Relaxed surfaces of Zr2HfN4 (Pnma)

Miller indices refer to the conventional cell with roughly a = 10.3 Å, b = 3.2 Å, c = 10.6 Å. A slab's termination, or an adsorbate's site, needn't be the most stable one. Unless it was free, the lattice is the bulk crystal's, which may come from another functional.

A (100) slab (4 Hf, 16 N and 8 Zr atoms), relaxed in r2SCAN:
28
Lattice="3.1171 0 0 0 10.4166 0 0 0 25.4979" pbc="T T F"
N 0.779 2.46 7.463
Zr 2.338 3.644 7.948
N 0.779 5.211 8.727
N 2.338 10.203 8.99
Zr 0.779 1.071 9.096
Hf 2.338 6.411 9.604
N 2.338 2.753 9.905
N 0.779 7.725 10.343
Zr 2.338 9.281 10.84
Hf 0.779 3.835 10.909
N 2.338 5.362 11.34
N 0.779 0.286 11.444
N 0.779 2.861 12.669
Zr 0.779 6.599 12.682
Zr 2.338 1.391 12.816
N 2.338 8.07 12.829
N 2.338 5.495 14.053
N 0.779 0.153 14.158
Hf 2.338 9.043 14.589
Zr 0.779 4.073 14.658
N 2.338 2.517 15.155
N 0.779 7.962 15.592
Hf 0.779 1.203 15.894
Zr 2.338 6.28 16.402
N 0.779 4.995 16.507
N 2.338 0.002 16.771
Zr 0.779 8.852 17.55
N 2.338 7.668 18.035

A (100) slab (4 Hf, 16 N and 8 Zr atoms), relaxed in r2SCAN with the first 12 atoms held:
28
Lattice="3.1171 0 0 0 10.4166 0 0 0 24.1338" pbc="T T F"
N 2.338 2.634 10.104
N 0.779 7.782 10.168
Hf 0.779 3.98 10.885
Zr 2.338 9.181 10.911
N 0.779 0.217 11.409
N 2.338 5.409 11.392
N 0.779 2.875 12.725
Zr 0.779 6.615 12.737
Zr 2.338 1.407 12.761
N 2.338 8.084 12.773
N 0.779 0.2 14.106
N 2.338 5.425 14.089
N 0.779 2.306 7.595
N 2.338 7.47 7.631
Zr 2.338 3.521 8.021
Zr 0.779 8.691 8.04
N 0.779 4.971 8.835
N 2.338 10.143 8.818
Zr 0.779 1.16 9.38
Hf 2.338 6.357 9.415
Zr 0.779 3.921 14.724
Hf 2.338 9.121 14.74
N 2.338 2.516 15.217
N 0.779 7.772 15.253
Hf 0.779 1.078 15.972
Zr 2.338 6.298 16.014
N 0.779 5.076 16.47
N 2.338 10.303 16.471
